Relaxed surfaces of Hf3Sc5N8 (R-3m)

Miller indices refer to the conventional cell with roughly a = 6.4 Å, c = 15.6 Å. A slab's termination, or an adsorbate's site, needn't be the most stable one. Unless it was free, the lattice is the bulk crystal's, which may come from another functional.

A (01-12) slab (9 Hf, 24 N and 15 Sc atoms), relaxed in r2SCAN with the first 16 atoms held:
48
Lattice="6.3715 0 0 0 6.3709 0 0 0 26.2971" pbc="T T F"
N 3.207 0 12.035
N 6.345 0 12.02
Sc 1.594 1.593 12.02
Hf 4.78 1.593 12.02
N 3.214 3.185 12.02
N 6.352 3.185 12.005
Sc 1.594 4.778 12.02
Hf 4.78 4.778 12.02
Sc 0.001 0 14.272
Hf 3.187 0 14.272
N 1.608 1.579 14.292
N 4.766 1.579 14.253
Sc 0.001 3.185 14.272
Sc 3.187 3.185 14.272
N 1.608 4.792 14.292
N 4.766 4.792 14.253
N 0.043 0 7.502
N 3.143 0 7.505
N 0.036 3.185 7.527
N 3.142 3.185 7.502
Hf 1.599 1.586 7.625
Sc 4.774 1.588 7.587
Hf 1.599 4.785 7.625
Sc 4.774 4.783 7.587
N 1.582 1.603 9.71
N 1.582 4.768 9.71
Sc 3.207 0 9.797
Sc 6.356 0 9.788
N 4.789 1.604 9.758
Sc 3.199 3.185 9.788
Hf 6.347 3.185 9.787
N 4.789 4.767 9.758
N 0.028 0 16.546
N 3.172 0 16.539
Hf 1.604 1.584 16.513
Sc 4.773 1.584 16.502
N 3.162 3.185 16.547
Hf 1.604 4.786 16.513
Sc 4.773 4.787 16.502
N 0.017 3.185 16.578
Sc 3.206 0 18.713
Sc 6.363 0 18.72
N 1.574 1.614 18.744
Sc 3.198 3.185 18.72
Hf 6.35 3.185 18.676
N 1.574 4.757 18.744
N 4.805 1.617 18.776
N 4.805 4.754 18.776
